Relaxed structures: Ti3C2As

In Ti3C2As, every Ti atom was replaced by Zr, Nb or Ta. Each began in the structure of Ti3C2As, and the atoms and the lattice relaxed within its symmetry.

Ti3C2As (P63/mmc), relaxed in vdW-DF3-opt1 (Quantum ESPRESSO):
{"group": "P6_3/mmc", "cell": {"a": 3.131, "c": 16.902}, "sites": [["As", "2b", 0, 0, 0.25], ["C", "4f", "1/3", "2/3", 0.5745], ["Ti", "2a", 0, 0, 0], ["Ti", "4f", "1/3", "2/3", 0.1383]]}

Zr3C2As (P63/mmc), relaxed in PBEsol (our DFT code):
{"group": "P6_3/mmc", "cell": {"a": 3.39, "c": 17.948}, "sites": [["As", "2b", 0, 0, 0.25], ["C", "4f", "1/3", "2/3", 0.5765], ["Zr", "2a", 0, 0, 0], ["Zr", "4f", "1/3", "2/3", 0.1426]]}

Zr3C2As (P63/mmc), relaxed in vdW-DF3-opt1 (Quantum ESPRESSO):
{"group": "P6_3/mmc", "cell": {"a": 3.411, "c": 17.919}, "sites": [["As", "2b", 0, 0, 0.25], ["C", "4f", "1/3", "2/3", 0.5768], ["Zr", "2a", 0, 0, 0], ["Zr", "4f", "1/3", "2/3", 0.1434]]}

Zr3C2As (P63/mmc), relaxed in r2SCAN+D3(BJ) (our DFT code):
{"group": "P6_3/mmc", "cell": {"a": 3.423, "c": 17.889}, "sites": [["As", "2b", 0, 0, 0.25], ["C", "4f", "1/3", "2/3", 0.5772], ["Zr", "2a", 0, 0, 0], ["Zr", "4f", "1/3", "2/3", 0.1438]]}

Zr3C2As (P63/mmc), relaxed in HSE06 (our DFT code):
{"group": "P6_3/mmc", "cell": {"a": 3.417, "c": 17.909}, "sites": [["As", "2b", 0, 0, 0.25], ["C", "4f", "1/3", "2/3", 0.5771], ["Zr", "2a", 0, 0, 0], ["Zr", "4f", "1/3", "2/3", 0.1434]]}

Nb3C2As (P63/mmc), relaxed in PBEsol (our DFT code):
{"group": "P6_3/mmc", "cell": {"a": 3.202, "c": 17.503}, "sites": [["As", "2b", 0, 0, 0.25], ["C", "4f", "1/3", "2/3", 0.5736], ["Nb", "2a", 0, 0, 0], ["Nb", "4f", "1/3", "2/3", 0.1402]]}

Nb3C2As (P63/mmc), relaxed in r2SCAN+D3(BJ) (our DFT code):
{"group": "P6_3/mmc", "cell": {"a": 3.227, "c": 17.409}, "sites": [["As", "2b", 0, 0, 0.25], ["C", "4f", "1/3", "2/3", 0.5742], ["Nb", "2a", 0, 0, 0], ["Nb", "4f", "1/3", "2/3", 0.1406]]}

Nb3C2As (P63/mmc), relaxed in HSE06 (our DFT code):
{"group": "P6_3/mmc", "cell": {"a": 3.206, "c": 17.491}, "sites": [["As", "2b", 0, 0, 0.25], ["C", "4f", "1/3", "2/3", 0.5735], ["Nb", "2a", 0, 0, 0], ["Nb", "4f", "1/3", "2/3", 0.1408]]}

Ta3C2As (P63/mmc), relaxed in PBEsol (our DFT code):
{"group": "P6_3/mmc", "cell": {"a": 3.191, "c": 17.467}, "sites": [["As", "2b", 0, 0, 0.25], ["C", "4f", "1/3", "2/3", 0.5731], ["Ta", "2a", 0, 0, 0], ["Ta", "4f", "1/3", "2/3", 0.1409]]}

Ta3C2As (P63/mmc), relaxed in r2SCAN+D3(BJ) (our DFT code):
{"group": "P6_3/mmc", "cell": {"a": 3.205, "c": 17.387}, "sites": [["As", "2b", 0, 0, 0.25], ["C", "4f", "1/3", "2/3", 0.5733], ["Ta", "2a", 0, 0, 0], ["Ta", "4f", "1/3", "2/3", 0.1417]]}

Ta3C2As (P63/mmc), relaxed in HSE06 (our DFT code):
{"group": "P6_3/mmc", "cell": {"a": 3.202, "c": 17.441}, "sites": [["As", "2b", 0, 0, 0.25], ["C", "4f", "1/3", "2/3", 0.573], ["Ta", "2a", 0, 0, 0], ["Ta", "4f", "1/3", "2/3", 0.142]]}

Zr3C2As (P63/mmc), held on the lattice of Ti3C2As, relaxed in r2SCAN (our DFT code):
{"group": "P6_3/mmc", "cell": {"a": 3.158, "c": 16.934}, "sites": [["As", "2b", 0, 0, 0.25], ["C", "4f", "1/3", "2/3", 0.5764], ["Zr", "2a", 0, 0, 0], ["Zr", "4f", "1/3", "2/3", 0.1446]]}

Zr3C2As (P63/mmc), held on the lattice of Ti3C2As, relaxed in PBEsol (our DFT code):
{"group": "P6_3/mmc", "cell": {"a": 3.112, "c": 16.999}, "sites": [["As", "2b", 0, 0, 0.25], ["C", "4f", "1/3", "2/3", 0.5757], ["Zr", "2a", 0, 0, 0], ["Zr", "4f", "1/3", "2/3", 0.144]]}

Zr3C2As (P63/mmc), held on the lattice of Ti3C2As, relaxed in r2SCAN+D3(BJ) (our DFT code):
{"group": "P6_3/mmc", "cell": {"a": 3.14, "c": 16.856}, "sites": [["As", "2b", 0, 0, 0.25], ["C", "4f", "1/3", "2/3", 0.5764], ["Zr", "2a", 0, 0, 0], ["Zr", "4f", "1/3", "2/3", 0.1447]]}

Zr3C2As (P63/mmc), held on the lattice of Ti3C2As, relaxed in HSE06 (our DFT code):
{"group": "P6_3/mmc", "cell": {"a": 3.141, "c": 16.822}, "sites": [["As", "2b", 0, 0, 0.25], ["C", "4f", "1/3", "2/3", 0.5763], ["Zr", "2a", 0, 0, 0], ["Zr", "4f", "1/3", "2/3", 0.1444]]}
